Computed properties of BaRa2Sc3Si3H3 (R3)

This crystal was derived from RaAlSiH (P3m1; itself a constructed crystal) by replacing 33.3% of the Ra by Ba in an ordered pattern, then replacing Al by Sc.

VASP relaxed the cell in r2SCAN, with PBE PAW potentials (H, Si, Sc_sv, Ba_sv_GW, Ra_sv), a 520 eV cutoff, Gaussian smearing of 0.02 eV. That geometry also served for the hybrid HSE06 (VASP). A copy was also relaxed with PBEsol (VASP).

Computing times, on virtual CPUs of a shared Intel Xeon server
Method | k-points | One run
r2SCAN (VASP) | 4×4×4 | 4.1 min on 2 CPUs
PBEsol (VASP) | 4×4×4 | 3.2 min on 1 CPU
LAK (VASP) | 4×4×4 | 12 min on 1 CPU
rMS-RPBEl (VASP) | 4×4×4 | 4.8 min on 2 CPUs
revPBE0 (VASP) | 2×2×2 | 3.1 min on 4 CPUs
HSE06 (VASP) | 2×2×2 | 4 min on 4 CPUs
One run is the wall time to compute the 12-atom cell from scratch, at fixed geometry with those k-points, plus any analysis of its bands, orbitals and charges, which differs between methods.

Spin-orbit coupling is left out of the properties listed below, though the crystal holds Ra.

{"space_group": "R3 (No. 146, hexagonal axes)", "abc_angstrom": [8.039, 8.039, 16.317], "angles": [90, 90, 120], "sites": [["H", "9b", 0.0004, 0.3257, 0.0413], ["Sc", "9b", 0.0005, 0.3307, 0.1631], ["Si", "9b", 0.6654, 0.001, 0.1867], ["Ba", "3a", 0, 0, 0.0048], ["Ra", "3a", 0, 0, 0.3401], ["Ra", "3a", 0, 0, 0.6733]]}

Property | Method and value
Band gap (eV) | r2SCAN gives 1.12, HSE06 gives 1.44, PBEsol gives 0.23
Formation energy (eV/atom) | r2SCAN gives −0.509, PBEsol gives −0.418
Volume per atom (Å³) | r2SCAN gives 25.37, PBEsol gives 23.36
Bulk modulus (GPa) | r2SCAN gives 38

In r2SCAN the gap is indirect; the conduction edge is mainly Sc d. revPBE0 typically makes a semiconductor's gap 0.6 eV too wide. The hybrid revPBE0 in the program VASP disagrees on the band gap, giving 2.17 eV.

At 0 K, PBEsol finds it unstable, with imaginary vibration at the zone centre (down to 43i cm⁻¹).